Relaxed structures: P63/mmc PdTe(0001) on P4/nmm Ba2OTe(001)

5 cells of PdTe(0001) on 3 of Ba2OTe(001), with [1-100] along [110]; the film is strained by +2.6% and −1.3% in the plane and −0.5% along its normal. The learned potential PET-MAD placed the film on the substrate, for up to three pairs of terminations. DFT then relaxed up to 6 Å on each side of the interface, with the rest of the substrate held and the rest of the film rigid, and the same atoms of each slab alone.

The interface (24 Ba, 12 O, 25 Pd and 37 Te atoms), relaxed in r2SCAN+rVV10:
98
Lattice="5.0417 5.0417 0 -10.0835 5.0417 0 0 0 44.8" pbc="T T F"
Ba -5.038 2.524 6.907
Ba 0.003 2.524 6.907
Ba -5.038 7.565 6.907
Te -7.561 5.045 7.228
Te -2.519 5.045 7.228
Te 2.523 5.045 7.228
O -5.037 2.526 9.287
O 0.005 2.526 9.287
O -5.037 7.567 9.287
Ba -2.528 2.521 10.188
Ba 2.514 2.521 10.188
Ba -5.048 5.042 10.193
Ba -0.006 5.042 10.193
Ba 5.036 5.042 10.193
Ba -2.528 7.563 10.188
O -7.563 5.042 11.069
O -2.521 5.042 11.069
O 2.521 5.042 11.069
Te -5.042 2.521 13.154
Te 0 2.521 13.154
Te -5.042 7.563 13.154
Ba -7.563 5.042 13.508
Ba -2.521 5.042 13.508
Ba 2.521 5.042 13.508
Ba -5.042 2.521 16.822
Ba 0 2.521 16.822
Ba -5.042 7.563 16.822
Te -7.563 5.042 17.176
Te -2.521 5.042 17.176
Te 2.521 5.042 17.176
O -5.042 2.521 19.261
O 0 2.521 19.261
O -5.042 7.563 19.261
Ba 4.995 5.032 20.113
Ba -7.57 7.553 20.087
Ba -2.524 7.566 20.127
Ba -2.534 2.524 20.218
Ba -5.017 5.047 20.154
Ba -0.019 5.045 20.158
O -7.596 5.064 20.935
O -2.48 5.04 21.102
O 2.459 5.026 21.062
Te -5.033 7.535 22.841
Te -5.067 2.691 23.036
Te -0.114 2.481 23.181
Ba -7.708 5.023 23.385
Ba 2.552 4.816 23.525
Ba -2.493 5.158 23.607
Pd 0.566 6.626 25.403
Pd -4.546 7.966 25.422
Pd -1.567 2.081 25.486
Pd -5.489 4.107 25.452
Pd 1.24 2.203 25.567
Te -6.394 6.39 26.522
Te -0.131 0.161 26.726
Te -2.221 7.399 26.668
Te 0.744 4.493 26.832
Te -3.249 3.494 26.912
Pd 2.569 6.051 28.03
Pd 1.565 1.71 28.213
Pd -5.67 4 28.19
Pd -1.545 5.121 28.163
Pd -4.538 7.94 28.166
Te -0.819 2.551 29.605
Te 3.204 3.58 29.568
Te -7.882 4.559 29.648
Te -3.873 5.63 29.58
Te 0.205 6.619 29.644
Pd 1.528 1.863 31.005
Pd -5.53 3.88 31.005
Pd -1.497 4.888 31.005
Pd 2.536 5.897 31.005
Pd -4.522 7.913 31.005
Te -0.16 0.174 32.426
Te -3.185 3.199 32.426
Te 0.848 4.207 32.426
Te -6.21 6.224 32.426
Te -2.177 7.232 32.426
Pd 1.531 1.869 33.837
Pd -5.528 3.885 33.837
Pd -1.494 4.894 33.837
Pd 2.539 5.902 33.837
Pd -4.519 7.919 33.837
Te -0.814 2.547 35.289
Te 3.22 3.555 35.289
Te -7.872 4.564 35.289
Te -3.839 5.572 35.289
Te 0.195 6.58 35.289
Pd 1.53 1.861 36.699
Pd -5.529 3.877 36.699
Pd -1.495 4.886 36.699
Pd 2.538 5.894 36.699
Pd -4.52 7.911 36.699
Te -0.171 0.158 37.948
Te -3.196 3.183 37.948
Te 0.837 4.192 37.948
Te -6.221 6.208 37.948
Te -2.188 7.217 37.948

The strained slab of P63/mmc PdTe(0001) alone (25 Pd and 25 Te atoms), relaxed in r2SCAN+rVV10:
50
Lattice="5.0417 5.0417 0 -10.0835 5.0417 0 0 0 25.6" pbc="T T F"
Te -4.12 8.192 6.71
Te 2.551 5.309 6.794
Te 1.028 2.134 6.873
Te -5.551 3.412 6.879
Te -2.134 4.415 7.138
Pd -4.487 5.763 7.634
Pd -6.569 7.941 7.603
Pd -7.47 5.087 7.792
Pd 0.361 4.716 8.122
Pd -3.22 2.312 8.298
Pd -0.501 0.503 8.498
Pd -1.897 6.66 8.518
Pd -4.21 8.144 9.311
Pd 1.489 2.291 9.399
Pd -5.332 3.785 9.409
Te 0.194 6.36 10.331
Te -1.019 2.558 10.421
Te 3.401 3.854 10.434
Te -7.707 4.845 10.536
Te -3.752 5.727 10.506
Pd 1.466 1.951 12.014
Pd -5.592 3.968 12.014
Pd -1.559 4.976 12.014
Pd 2.475 5.985 12.014
Pd -4.584 8.001 12.014
Te -0.222 0.262 13.435
Te -3.247 3.287 13.435
Te 0.786 4.295 13.435
Te -6.272 6.312 13.435
Te -2.238 7.32 13.435
Pd 1.469 1.956 14.846
Pd -5.589 3.973 14.846
Pd -1.556 4.981 14.846
Pd 2.477 5.99 14.846
Pd -4.581 8.007 14.846
Te -0.875 2.635 16.298
Te 3.158 3.643 16.298
Te -7.934 4.652 16.298
Te -3.9 5.66 16.298
Te 0.133 6.668 16.298
Pd 1.468 1.949 17.708
Pd -5.59 3.965 17.708
Pd -1.557 4.974 17.708
Pd 2.477 5.982 17.708
Pd -4.582 7.999 17.708
Te -0.233 0.246 18.957
Te -3.258 3.271 18.957
Te 0.776 4.28 18.957
Te -6.283 6.296 18.957
Te -2.249 7.305 18.957

The interface (24 Ba, 12 O, 25 Pd and 37 Te atoms), relaxed in r2SCAN+rVV10:
98
Lattice="5.0417 5.0417 0 -10.0835 5.0417 0 0 0 46.08" pbc="T T F"
Ba -5.038 2.524 6.996
Ba 0.003 2.524 6.996
Ba -5.038 7.565 6.996
Te -7.561 5.045 7.317
Te -2.519 5.045 7.317
Te 2.523 5.045 7.317
O -5.037 2.526 9.376
O 0.005 2.526 9.376
O -5.037 7.567 9.376
Ba -2.528 2.521 10.277
Ba 2.514 2.521 10.277
Ba -5.048 5.042 10.282
Ba -0.006 5.042 10.282
Ba 5.036 5.042 10.282
Ba -2.528 7.563 10.277
O -7.563 5.042 11.158
O -2.521 5.042 11.158
O 2.521 5.042 11.158
Te -5.042 2.521 13.243
Te 0 2.521 13.243
Te -5.042 7.563 13.243
Ba -7.563 5.042 13.597
Ba -2.521 5.042 13.597
Ba 2.521 5.042 13.597
Ba -5.042 2.521 16.911
Ba 0 2.521 16.911
Ba -5.042 7.563 16.911
Te -7.563 5.042 17.265
Te -2.521 5.042 17.265
Te 2.521 5.042 17.265
O -5.042 2.521 19.35
O 0 2.521 19.35
O -5.042 7.563 19.35
Ba 5.031 5.035 20.238
Ba -2.519 7.559 20.238
Ba -2.515 2.537 20.256
Ba -5.045 5.044 20.273
Ba 0.016 5.048 20.255
Ba -7.569 7.553 20.274
O -7.583 5.021 21.167
O -2.51 5.053 21.161
O 2.531 5.052 21.16
Te -5.016 2.538 23.168
Te 0.018 2.546 23.171
Te -5.083 7.523 23.153
Ba -7.624 4.978 23.597
Ba -2.478 5.084 23.595
Ba 2.562 5.086 23.594
Te -0.177 0.242 26.574
Te -3.284 3.244 26.6
Te 0.729 4.27 26.599
Te -6.231 6.362 26.62
Te -2.273 7.377 26.579
Pd 1.473 1.966 27.833
Pd -5.592 3.989 27.835
Pd -1.594 4.992 27.811
Pd 2.474 5.966 27.809
Pd -4.564 8.038 27.877
Te -0.911 2.64 29.277
Te 3.138 3.661 29.263
Te -7.925 4.678 29.261
Te -3.9 5.658 29.268
Te 0.121 6.649 29.278
Pd 1.458 1.961 30.697
Pd -5.584 3.967 30.699
Pd -1.559 4.982 30.696
Pd 2.47 5.995 30.694
Pd -4.58 8.011 30.712
Te -0.224 0.27 32.109
Te -3.249 3.295 32.109
Te 0.785 4.303 32.109
Te -6.274 6.32 32.109
Te -2.24 7.329 32.109
Pd 1.465 1.961 33.529
Pd -5.593 3.977 33.529
Pd -1.56 4.986 33.529
Pd 2.473 5.994 33.529
Pd -4.585 8.011 33.529
Te -0.901 2.627 34.958
Te 3.133 3.635 34.958
Te -7.959 4.643 34.958
Te -3.926 5.652 34.958
Te 0.108 6.66 34.958
Pd 1.402 1.903 36.296
Pd -5.657 3.919 36.296
Pd -1.623 4.928 36.296
Pd 2.41 5.936 36.296
Pd -4.648 7.953 36.296
Te -0.092 0.43 38.062
Te -3.117 3.455 38.062
Te 0.916 4.464 38.062
Te -6.143 6.48 38.062
Te -2.109 7.489 38.062
Pd 1.633 2.16 38.991
Pd -5.425 4.177 38.991
Pd -1.391 5.185 38.991
Pd 2.642 6.193 38.991
Pd -4.417 8.21 38.991

The strained slab of P63/mmc PdTe(0001) alone (25 Pd and 25 Te atoms), relaxed in r2SCAN+rVV10:
50
Lattice="5.0417 5.0417 0 -10.0835 5.0417 0 0 0 25.6" pbc="T T F"
Te -0.226 0.244 6.598
Te -3.255 3.269 6.604
Te 0.78 4.279 6.601
Te -6.276 6.295 6.599
Te -2.241 7.302 6.6
Pd 1.473 1.946 7.847
Pd 2.484 5.978 7.847
Pd -4.574 7.998 7.849
Pd -5.588 3.964 7.851
Pd -1.552 4.97 7.852
Te -0.866 2.633 9.255
Te 3.169 3.643 9.257
Te -7.925 4.653 9.257
Te -3.889 5.662 9.259
Te 0.141 6.669 9.26
Pd 1.482 1.965 10.711
Pd -5.574 3.981 10.712
Pd -1.542 4.993 10.714
Pd 2.489 5.997 10.71
Pd -4.568 8.019 10.711
Te -0.211 0.269 12.12
Te -3.236 3.293 12.12
Te 0.797 4.302 12.12
Te -6.261 6.319 12.12
Te -2.228 7.327 12.12
Pd 1.478 1.959 13.54
Pd -5.581 3.976 13.54
Pd -1.547 4.984 13.54
Pd 2.486 5.992 13.54
Pd -4.572 8.009 13.54
Te -0.888 2.625 14.97
Te 3.146 3.634 14.97
Te -7.946 4.642 14.97
Te -3.913 5.65 14.97
Te 0.12 6.659 14.97
Pd 1.414 1.901 16.307
Pd -5.644 3.918 16.307
Pd -1.611 4.926 16.307
Pd 2.423 5.934 16.307
Pd -4.636 7.951 16.307
Te -0.08 0.429 18.073
Te -3.105 3.454 18.073
Te 0.929 4.462 18.073
Te -6.13 6.479 18.073
Te -2.096 7.487 18.073
Pd 1.646 2.158 19.002
Pd -5.412 4.175 19.002
Pd -1.379 5.183 19.002
Pd 2.655 6.192 19.002
Pd -4.404 8.209 19.002
